Relaxed structures: I4/mcm CoSn2(100) on P63mc AlN(0001)B

2 cells of CoSn2(100) on 8 of AlN(0001)B, with [010] along [11-20]; the film is strained by −0.8% and −1.4% in the plane and +0.7% along its normal. The learned potential PET-MAD placed the film on the substrate, for up to three pairs of terminations. DFT then relaxed up to 6 Å on each side of the interface, with the rest of the substrate held and the rest of the film rigid, and the same atoms of each slab alone.

The interface (72 Al, 16 Co, 72 N and 32 Sn atoms), relaxed in r2SCAN+rVV10:
192
Lattice="6.2031 0 0 0 10.7442 0 0 0 48" pbc="T T F"
Al 1.517 0.88 6.971
Al 4.677 0.877 6.969
Al 3.097 3.615 6.97
Al 1.576 6.249 6.969
Al 4.619 6.252 6.971
Al 6.199 8.987 6.97
N 6.198 1.747 7.224
N 3.099 1.79 7.192
N 1.583 4.497 7.224
N 4.606 4.501 7.226
N 3.096 7.119 7.224
N 6.2 7.162 7.192
N 1.505 9.873 7.226
N 4.684 9.869 7.224
Al 6.202 1.835 9.08
Al 1.512 4.454 9.08
Al 4.692 4.454 9.081
Al 3.101 7.207 9.08
Al 1.59 9.826 9.081
Al 4.613 9.826 9.08
Al 3.101 1.791 9.203
Al 0 7.164 9.203
N 1.55 0.896 9.693
N 4.652 0.895 9.694
N 0.001 3.58 9.74
N 3.101 3.581 9.693
N 1.55 6.267 9.694
N 4.652 6.268 9.693
N 3.102 8.952 9.74
N 6.202 8.953 9.693
Al 1.551 0.895 11.604
Al 4.652 0.895 11.604
Al 0 3.581 11.604
Al 3.102 3.581 11.604
Al 1.551 6.267 11.604
Al 4.652 6.267 11.604
Al 0 8.954 11.604
Al 3.102 8.954 11.604
N 0 1.791 12.193
N 3.102 1.791 12.193
N 1.551 4.477 12.193
N 4.652 4.477 12.193
N 0 7.163 12.193
N 3.102 7.163 12.193
N 1.551 9.849 12.193
N 4.652 9.849 12.193
Al 0 1.791 14.09
Al 3.102 1.791 14.09
Al 1.551 4.477 14.09
Al 4.652 4.477 14.09
Al 0 7.163 14.09
Al 3.102 7.163 14.09
Al 1.551 9.849 14.09
Al 4.652 9.849 14.09
N 1.551 0.895 14.678
N 4.652 0.895 14.678
N 0 3.581 14.678
N 3.102 3.581 14.678
N 1.551 6.267 14.678
N 4.652 6.267 14.678
N 0 8.954 14.678
N 3.102 8.954 14.678
Al 1.551 0.895 16.576
Al 4.652 0.895 16.576
Al 0 3.581 16.576
Al 3.102 3.581 16.576
Al 1.551 6.267 16.576
Al 4.652 6.267 16.576
Al 0 8.954 16.576
Al 3.102 8.954 16.576
N 0 1.791 17.164
N 3.102 1.791 17.164
N 1.551 4.477 17.164
N 4.652 4.477 17.164
N 0 7.163 17.164
N 3.102 7.163 17.164
N 1.551 9.849 17.164
N 4.652 9.849 17.164
Al 0 1.791 19.062
Al 3.102 1.791 19.062
Al 1.551 4.477 19.062
Al 4.652 4.477 19.062
Al 0 7.163 19.062
Al 3.102 7.163 19.062
Al 1.551 9.849 19.062
Al 4.652 9.849 19.062
N 1.551 0.895 19.65
N 4.652 0.895 19.65
N 0 3.581 19.65
N 3.102 3.581 19.65
N 1.551 6.267 19.65
N 4.652 6.267 19.65
N 0 8.954 19.65
N 3.102 8.954 19.65
Al 1.551 0.895 21.548
Al 4.652 0.895 21.548
Al 0 3.581 21.548
Al 3.102 3.581 21.548
Al 1.551 6.267 21.548
Al 4.652 6.267 21.548
Al 0 8.954 21.548
Al 3.102 8.954 21.548
N 0 1.791 22.136
N 3.102 1.791 22.136
N 1.551 4.477 22.136
N 4.652 4.477 22.136
N 0 7.163 22.136
N 3.102 7.163 22.136
N 1.551 9.849 22.136
N 4.652 9.849 22.136
Al 3.123 1.802 24.027
Al 6.191 1.793 24.03
Al 4.649 4.474 24.019
Al 3.094 7.16 24.034
Al 6.194 7.158 24.037
Al 1.565 9.83 24.012
Al 4.655 9.869 24.042
Al 1.56 4.477 24.054
N 1.562 0.88 24.543
N 3.124 3.579 24.629
N 6.192 3.583 24.581
N 1.543 6.284 24.629
N 4.636 6.262 24.645
N 0.003 8.961 24.622
N 3.121 8.95 24.649
N 4.649 0.903 24.69
Al 1.569 0.87 26.378
Al 0.036 3.595 26.467
Al 1.529 6.207 26.54
Al 4.603 6.236 26.54
Al 3.143 8.937 26.548
Al 0.001 8.969 26.497
Al 4.654 0.957 26.642
Al 3.094 3.599 26.557
N 0.091 1.806 27.045
N 1.55 4.447 27.019
N 3.012 1.804 27.148
N 6.154 7.176 27.075
N 1.583 9.848 27.07
N 4.692 4.452 27.151
N 3.057 7.152 27.162
N 4.686 9.876 27.165
Sn 1.432 2.172 28.79
Al 6.083 7.202 28.904
Al 1.581 9.943 28.914
Sn 5.123 4.471 29.332
Sn 2.676 7.141 29.407
Sn 4.908 10 29.41
Co 0.665 0.515 30.601
Co 0.658 5.932 30.643
Co 0.653 8.604 30.567
Co 0.607 3.256 30.752
Sn 2.777 4.497 31.19
Sn 4.858 1.879 31.54
Sn 4.797 7.254 31.538
Sn 2.729 9.993 31.535
Sn 1.762 1.927 32.586
Sn 1.728 7.211 32.614
Sn 5.862 9.942 32.643
Sn 5.836 4.6 32.665
Co 3.789 0.565 33.606
Co 3.791 3.237 33.614
Co 3.777 5.896 33.577
Co 3.781 8.619 33.561
Sn 5.87 1.889 34.696
Sn 1.72 4.583 34.697
Sn 5.87 7.261 34.696
Sn 1.72 9.955 34.697
Sn 2.766 1.891 35.753
Sn 4.823 4.581 35.753
Sn 2.766 7.263 35.753
Sn 4.823 9.953 35.753
Co 0.692 0.551 36.779
Co 0.693 3.236 36.779
Co 0.692 5.923 36.779
Co 0.693 8.608 36.779
Sn 4.894 1.894 37.793
Sn 2.696 4.58 37.789
Sn 4.894 7.266 37.793
Sn 2.696 9.952 37.789
Sn 1.675 1.894 39.143
Sn 5.915 4.58 39.141
Sn 1.675 7.266 39.143
Sn 5.915 9.952 39.141
Co 3.794 0.55 39.673
Co 3.794 3.238 39.672
Co 3.794 5.922 39.673
Co 3.794 8.61 39.672
Sn 5.439 1.895 41.055
Sn 2.156 4.578 41.063
Sn 5.439 7.268 41.055
Sn 2.156 9.95 41.063

The strained slab of I4/mcm CoSn2(100) alone (16 Co and 32 Sn atoms), relaxed in r2SCAN+rVV10:
48
Lattice="6.2031 0 0 0 10.7442 0 0 0 25.6" pbc="T T F"
Sn 2.337 1.892 6.933
Sn 5.277 4.579 6.933
Sn 2.337 7.265 6.934
Sn 5.277 9.949 6.933
Co 0.706 0.548 8.319
Co 0.706 3.236 8.32
Co 0.705 5.922 8.32
Co 0.705 8.607 8.321
Sn 4.795 1.892 8.874
Sn 2.819 4.58 8.877
Sn 4.795 7.264 8.879
Sn 2.819 9.951 8.878
Sn 1.813 1.893 10.209
Sn 5.8 4.577 10.209
Sn 1.813 7.265 10.21
Sn 5.8 9.951 10.21
Co 3.806 0.55 11.212
Co 3.806 3.235 11.214
Co 3.807 5.922 11.211
Co 3.807 8.607 11.213
Sn 5.881 1.888 12.275
Sn 1.732 4.582 12.276
Sn 5.881 7.261 12.275
Sn 1.732 9.954 12.276
Sn 2.778 1.89 13.332
Sn 4.835 4.58 13.332
Sn 2.778 7.262 13.332
Sn 4.835 9.952 13.332
Co 0.703 0.55 14.358
Co 0.705 3.235 14.358
Co 0.703 5.922 14.358
Co 0.705 8.607 14.358
Sn 4.905 1.894 15.372
Sn 2.707 4.58 15.368
Sn 4.905 7.266 15.372
Sn 2.707 9.952 15.368
Sn 1.686 1.894 16.722
Sn 5.926 4.58 16.719
Sn 1.686 7.266 16.722
Sn 5.926 9.952 16.719
Co 3.806 0.549 17.252
Co 3.805 3.237 17.251
Co 3.806 5.921 17.252
Co 3.805 8.609 17.251
Sn 5.45 1.895 18.634
Sn 2.168 4.578 18.642
Sn 5.45 7.267 18.634
Sn 2.168 9.95 18.642

The interface (72 Al, 16 Co, 72 N and 32 Sn atoms), relaxed in r2SCAN+rVV10:
192
Lattice="6.2031 0 0 0 10.7442 0 0 0 50.4" pbc="T T F"
N 3.1 5.369 7.405
N 6.202 10.741 7.405
Al 1.361 0.788 8.489
Al 4.839 0.787 8.488
Al 3.099 3.798 8.489
Al 1.738 6.159 8.488
Al 4.463 6.16 8.489
Al 6.201 9.17 8.489
N 3.099 1.789 8.852
N 6.201 7.161 8.852
Al 6.2 3.582 9.115
Al 3.099 8.954 9.115
N 6.2 1.818 9.322
N 1.525 4.463 9.323
N 4.672 4.463 9.324
N 3.099 7.19 9.322
N 1.571 9.835 9.324
N 4.627 9.835 9.323
Al 3.1 1.791 10.964
Al 6.201 7.163 10.964
Al 6.202 1.767 11.188
Al 1.572 4.49 11.189
Al 4.63 4.489 11.19
Al 3.1 7.139 11.188
Al 1.529 9.861 11.19
Al 4.673 9.862 11.189
N 1.576 0.911 11.713
N 4.624 0.911 11.713
N 3.1 3.551 11.714
N 6.202 3.581 11.731
N 1.522 6.283 11.713
N 4.677 6.283 11.713
N 6.202 8.923 11.714
N 3.101 8.953 11.731
Al 1.551 0.895 13.616
Al 4.652 0.895 13.616
Al 0 3.581 13.616
Al 3.102 3.581 13.616
Al 1.551 6.267 13.616
Al 4.652 6.267 13.616
Al 0 8.954 13.616
Al 3.102 8.954 13.616
N 0 1.791 14.205
N 3.102 1.791 14.205
N 1.551 4.477 14.205
N 4.652 4.477 14.205
N 0 7.163 14.205
N 3.102 7.163 14.205
N 1.551 9.849 14.205
N 4.652 9.849 14.205
Al 0 1.791 16.102
Al 3.102 1.791 16.102
Al 1.551 4.477 16.102
Al 4.652 4.477 16.102
Al 0 7.163 16.102
Al 3.102 7.163 16.102
Al 1.551 9.849 16.102
Al 4.652 9.849 16.102
N 1.551 0.895 16.691
N 4.652 0.895 16.691
N 0 3.581 16.691
N 3.102 3.581 16.691
N 1.551 6.267 16.691
N 4.652 6.267 16.691
N 0 8.954 16.691
N 3.102 8.954 16.691
Al 1.551 0.895 18.588
Al 4.652 0.895 18.588
Al 0 3.581 18.588
Al 3.102 3.581 18.588
Al 1.551 6.267 18.588
Al 4.652 6.267 18.588
Al 0 8.954 18.588
Al 3.102 8.954 18.588
N 0 1.791 19.177
N 3.102 1.791 19.177
N 1.551 4.477 19.177
N 4.652 4.477 19.177
N 0 7.163 19.177
N 3.102 7.163 19.177
N 1.551 9.849 19.177
N 4.652 9.849 19.177
Al 0 1.791 21.074
Al 3.102 1.791 21.074
Al 1.551 4.477 21.074
Al 4.652 4.477 21.074
Al 0 7.163 21.074
Al 3.102 7.163 21.074
Al 1.551 9.849 21.074
Al 4.652 9.849 21.074
N 1.551 0.895 21.663
N 4.652 0.895 21.663
N 0 3.581 21.663
N 3.102 3.581 21.663
N 1.551 6.267 21.663
N 4.652 6.267 21.663
N 0 8.954 21.663
N 3.102 8.954 21.663
Al 1.551 0.895 23.56
Al 4.652 0.895 23.56
Al 0 3.581 23.56
Al 3.102 3.581 23.56
Al 1.551 6.267 23.56
Al 4.652 6.267 23.56
Al 0 8.954 23.56
Al 3.102 8.954 23.56
N 6.201 1.791 24.148
N 1.546 4.477 24.131
N 4.656 4.478 24.137
N 0.001 7.169 24.14
N 3.106 1.786 24.163
N 3.102 7.164 24.158
N 1.548 9.845 24.166
N 4.654 9.85 24.167
Al 0.015 1.787 26.038
Al 1.539 4.483 26.014
Al 4.655 4.489 26.024
Al 6.199 7.159 26.024
Al 3.094 1.783 26.072
Al 3.108 7.157 26.064
Al 1.546 9.866 26.073
Al 4.652 9.852 26.064
N 1.538 0.901 26.634
N 3.093 3.605 26.57
N 6.199 3.582 26.622
N 1.533 6.261 26.607
N 4.673 6.269 26.605
N 4.678 0.89 26.677
N 6.186 8.942 26.674
N 3.11 8.964 26.654
Al 3.079 3.573 28.445
Al 0.036 3.655 28.517
Al 1.577 6.195 28.516
Al 4.636 6.286 28.506
Al 2.922 8.814 28.53
Al 1.596 0.895 28.569
Al 4.652 1.125 28.553
Al 0.121 8.89 28.553
N 3.08 1.855 29.01
N 4.634 4.491 29.027
N 3.086 7.084 29.013
N 0.064 1.879 29.146
N 0.026 7.109 29.133
N 1.546 9.868 29.093
Sn 4.385 9.924 30.717
Sn 3.78 4.574 31.036
Sn 0.098 1.913 31.333
Sn 0.085 7.181 31.327
Co 4.761 0.513 32.712
Co 4.753 8.598 32.715
Co 4.76 3.205 32.802
Co 4.748 5.912 32.806
Sn 2.606 1.842 32.986
Sn 2.59 7.274 33.016
Sn 0.525 4.561 33.577
Sn 0.564 9.929 33.569
Sn 3.542 9.935 34.549
Sn 3.528 4.551 34.602
Sn 5.733 1.834 34.7
Sn 5.729 7.281 34.702
Co 1.542 3.205 35.616
Co 1.545 5.91 35.611
Co 1.556 8.585 35.646
Co 1.551 0.525 35.657
Sn 3.602 1.867 36.702
Sn 5.655 4.561 36.703
Sn 3.602 7.239 36.702
Sn 5.655 9.933 36.703
Sn 0.498 1.869 37.759
Sn 2.555 4.559 37.759
Sn 0.498 7.241 37.759
Sn 2.555 9.931 37.759
Co 4.627 0.529 38.785
Co 4.628 3.214 38.785
Co 4.627 5.901 38.785
Co 4.628 8.586 38.785
Sn 2.626 1.872 39.8
Sn 0.428 4.558 39.796
Sn 2.626 7.244 39.8
Sn 0.428 9.93 39.796
Sn 5.609 1.872 41.15
Sn 3.646 4.558 41.147
Sn 5.609 7.244 41.15
Sn 3.646 9.93 41.147
Co 1.526 0.528 41.679
Co 1.526 3.216 41.678
Co 1.526 5.9 41.679
Co 1.526 8.588 41.678
Sn 3.17 1.873 43.061
Sn 6.091 4.556 43.07
Sn 3.17 7.246 43.061
Sn 6.091 9.928 43.07
